Relaxed structures: In0.25Al0.1875Ga0.5625As/In0.0625Al0.125Ga0.8125As0.75Sb0.25 on GaAs(001)

Each layer is strained to the substrate's lattice, and an alloy is one quasirandom cell.

Bulk In0.0625Al0.125Ga0.8125As0.75Sb0.25, strained in its (001) plane (2 Al, 12 As, 13 Ga, 1 In and 4 Sb atoms), relaxed in r2SCAN+rVV10:
32
Lattice="7.9917 0 0 0 7.9917 0 0 0 11.851" pbc="T T T"
Al 0.114 0.003 0.673
Ga 0.028 4 0.766
Ga 3.983 4.074 0.846
Ga 3.887 7.901 0.768
As 2 4.012 2.229
As 5.999 4.021 2.224
As 1.973 7.978 2.249
Sb 6.01 7.981 2.239
Ga 2.011 2.017 3.638
Ga 5.962 2.103 3.744
Ga 1.999 5.978 3.659
Al 5.975 5.889 3.784
As 0.033 2.103 5.067
As 0.036 5.884 5.07
As 3.941 2.015 5.164
As 3.939 5.983 5.171
Ga 3.906 0.005 6.607
Ga 0.1 4.007 6.58
Ga 3.889 3.995 6.613
In 0.077 7.979 6.557
As 1.978 4.013 8.11
Sb 6.009 4.014 8.124
As 2.058 7.974 8.204
Sb 5.927 7.97 8.219
Ga 1.946 2.034 9.535
Ga 2.007 5.956 9.624
Ga 6.097 2.021 9.741
Ga 5.98 5.965 9.825
As 0.084 2.022 11.132
As 0.053 5.974 11.139
Sb 3.958 2.024 11.152
As 3.94 5.956 11.164

A superlattice of the two layers (9 Al, 43 As, 31 Ga, 8 In and 5 Sb atoms), relaxed in r2SCAN:
96
Lattice="7.9917 0 0 0 7.9917 0 0 0 35.3806" pbc="T T T"
Ga 0.004 4.003 0.676
Ga 3.995 4.012 0.696
In 4.034 7.975 0.673
In 7.958 7.99 0.687
As 6.015 3.993 2.145
As 1.983 4.073 2.09
As 2.003 7.889 2.255
As 5.992 0.007 2.373
In 1.975 2.034 3.685
Al 6.015 2.055 3.681
Ga 1.974 5.937 3.674
Al 6.013 5.939 3.667
As 4.093 2.102 5.145
As 3.996 5.882 5.05
As 7.987 5.975 5.146
As 7.896 1.998 5.237
Ga 4.004 4.016 6.607
Ga 7.982 4.008 6.61
In 4.008 7.965 6.607
Ga 7.978 7.965 6.63
As 1.997 3.998 8.015
As 5.992 4.005 8.028
As 1.911 -0.001 8.144
As 6.081 7.982 8.163
Ga 1.98 2.049 9.506
Al 6.007 2.045 9.498
Ga 1.979 5.947 9.502
Ga 6.007 5.945 9.492
As 4 2.087 10.904
As 7.982 2.109 10.935
As 4.008 5.917 10.882
As 7.974 5.894 10.915
Ga 4.016 4.018 12.408
Ga 7.966 4.016 12.447
In 4.014 7.984 12.446
In 7.969 7.984 12.44
As 2.004 4.091 13.803
As 5.981 4.003 13.92
As 1.992 7.901 14.032
As 5.996 0.014 14.118
Al 5.993 2.05 15.441
In 1.997 2.075 15.422
Ga 1.997 5.925 15.417
Al 5.993 5.96 15.429
As 4.08 2.03 16.941
As 0.005 5.946 16.864
As 3.988 5.957 16.852
As 7.903 2.047 16.954
Ga 4.012 4.01 18.346
Al 0.071 7.976 18.252
Ga 3.941 7.973 18.266
Ga 7.967 4.016 18.398
As 2.001 0.003 19.744
As 2.022 3.996 19.748
As 5.958 4.025 19.829
Sb 5.996 7.969 19.836
Ga 2.012 2.013 21.179
Ga 2.031 5.982 21.168
Ga 5.954 2.099 21.322
Al 5.951 5.887 21.376
As 0.039 2.1 22.623
As 0.058 5.883 22.594
As 3.929 2.011 22.729
As 3.923 5.985 22.748
Ga 0.106 4.013 24.127
In 0.075 7.968 24.105
Ga 3.895 0.007 24.175
Ga 3.883 3.992 24.179
As 1.974 4.015 25.676
Sb 6.013 4.015 25.684
As 2.05 7.973 25.764
Sb 5.925 7.968 25.778
Ga 1.947 2.031 27.091
Ga 2.01 5.961 27.186
Ga 6.1 2.017 27.308
Ga 5.978 5.968 27.393
As 0.094 2.01 28.689
Sb 3.952 2.021 28.72
As 0.061 5.985 28.699
As 3.934 5.958 28.739
Al 0.13 0.005 30.103
Ga 0.047 3.997 30.149
Ga 3.875 7.902 30.202
Ga 3.97 4.071 30.273
As 6.031 4.014 31.587
Sb 6.015 7.988 31.646
As 1.976 4.015 31.662
As 1.971 7.979 31.716
Ga 2 2.037 33.104
Ga 5.991 2.124 33.129
Al 6.013 5.867 33.143
Ga 1.972 5.963 33.129
As 0.005 2.099 34.538
As 3.991 2.107 34.546
As 4.004 5.882 34.514
As 7.979 5.896 34.55
